Relaxed surfaces of Ca2O3C3Zr4 (P21/m)

Miller indices refer to the conventional cell with roughly a = 6.6 Å, b = 3.3 Å, c = 14.4 Å, beta = 90.2°. A slab's termination, or an adsorbate's site, needn't be the most stable one. Unless it was free, the lattice is the bulk crystal's, which may come from another functional.

A (001) slab with H added as an adsorbate (C12Ca8HO12Zr16), relaxed in r2SCAN with the first 24 atoms held:
49
Lattice="6.6332 0 0 0 6.6769 0 0 0 26.8878" pbc="T T F"
Ca 0.829 4.167 6.24
Ca 4.146 4.167 6.24
Ca 0.829 0.827 6.295
Ca 4.146 0.827 6.295
O 2.487 2.463 6.457
O 5.804 2.463 6.457
O 2.487 5.87 6.461
O 5.804 5.87 6.461
O 0.829 0.825 8.631
O 4.146 0.825 8.631
Zr 2.487 2.593 8.729
Zr 5.804 2.593 8.729
C 0.829 4.169 8.673
C 4.146 4.169 8.673
Zr 2.487 5.734 8.737
Zr 5.804 5.734 8.737
C 2.487 2.477 10.982
C 5.804 2.477 10.982
C 2.487 5.854 11.001
C 5.804 5.854 11.001
Zr 0.829 0.832 11.059
Zr 4.146 0.832 11.059
Zr 0.829 4.162 11.062
Zr 4.146 4.162 11.062
Zr 2.488 2.506 13.331
Zr 5.804 2.506 13.331
Zr 2.489 5.835 13.341
Zr 5.803 5.835 13.341
C 0.829 0.812 13.378
C 4.146 0.813 13.394
C 0.829 4.191 13.399
C 4.146 4.189 13.415
Zr 0.829 0.938 15.674
Zr 4.146 0.94 15.688
C 2.486 2.499 15.723
C 5.805 2.499 15.723
Zr 0.829 4.068 15.68
Zr 4.146 4.066 15.694
O 2.518 5.844 15.73
O 5.774 5.844 15.73
O 0.829 0.722 17.8
O 0.829 4.28 17.806
O 4.146 0.796 17.932
O 4.146 4.206 17.936
Ca 2.487 5.841 18.087
Ca 5.804 5.841 18.087
Ca 2.412 2.5 18.278
Ca 5.879 2.5 18.278
H 0.829 2.495 19.997

A (001) slab with H added as an adsorbate (C12Ca8HO12Zr16), relaxed in r2SCAN with the first 24 atoms held:
49
Lattice="6.6332 0 0 0 6.6769 0 0 0 26.8878" pbc="T T F"
Ca 0.829 4.167 6.24
Ca 4.146 4.167 6.24
Ca 0.829 0.827 6.295
Ca 4.146 0.827 6.295
O 2.487 2.463 6.457
O 5.804 2.463 6.457
O 2.487 5.87 6.461
O 5.804 5.87 6.461
O 0.829 0.825 8.631
O 4.146 0.825 8.631
Zr 2.487 2.593 8.729
Zr 5.804 2.593 8.729
C 0.829 4.169 8.673
C 4.146 4.169 8.673
Zr 2.487 5.734 8.737
Zr 5.804 5.734 8.737
C 2.487 2.477 10.982
C 5.804 2.477 10.982
C 2.487 5.854 11.001
C 5.804 5.854 11.001
Zr 0.829 0.832 11.059
Zr 4.146 0.832 11.059
Zr 0.829 4.162 11.062
Zr 4.146 4.162 11.062
Zr 2.487 2.508 13.331
Zr 5.804 2.51 13.337
Zr 2.487 5.836 13.338
Zr 5.804 5.834 13.342
C 0.829 0.812 13.377
C 4.146 0.812 13.377
C 0.83 4.191 13.416
C 4.145 4.191 13.416
Zr 0.836 0.932 15.672
Zr 4.139 0.932 15.672
C 2.487 2.5 15.723
C 5.804 2.513 15.705
Zr 0.845 4.08 15.697
Zr 4.13 4.08 15.697
O 2.487 5.841 15.746
O 5.804 5.826 15.729
O 0.762 0.77 17.804
O 4.213 0.77 17.804
O 0.83 4.192 17.944
O 4.144 4.192 17.944
Ca 5.804 2.474 18.144
Ca 5.804 5.818 18.081
Ca 2.487 2.432 18.278
Ca 2.487 5.925 18.286
H 2.487 0.862 20.018
